Relaxed crystal structures

PbSbTe3 (R3m), relaxed in r2SCAN+rVV10:
{"group": "R3m", "cell": {"a": 4.27, "c": 31.276}, "sites": [["Pb", "3a", 0, 0, 0], ["Sb", "3a", 0, 0, 0.1988], ["Te", "3a", 0, 0, 0.3896], ["Te", "3a", 0, 0, 0.5927], ["Te", "3a", 0, 0, 0.8095]]}

SbSiTe3 (R3m), relaxed in r2SCAN+rVV10:
{"group": "R3m", "cell": {"a": 4.044, "c": 30.808}, "sites": [["Si", "3a", 0, 0, 0], ["Sb", "3a", 0, 0, 0.2086], ["Te", "3a", 0, 0, 0.3805], ["Te", "3a", 0, 0, 0.609], ["Te", "3a", 0, 0, 0.816]]}
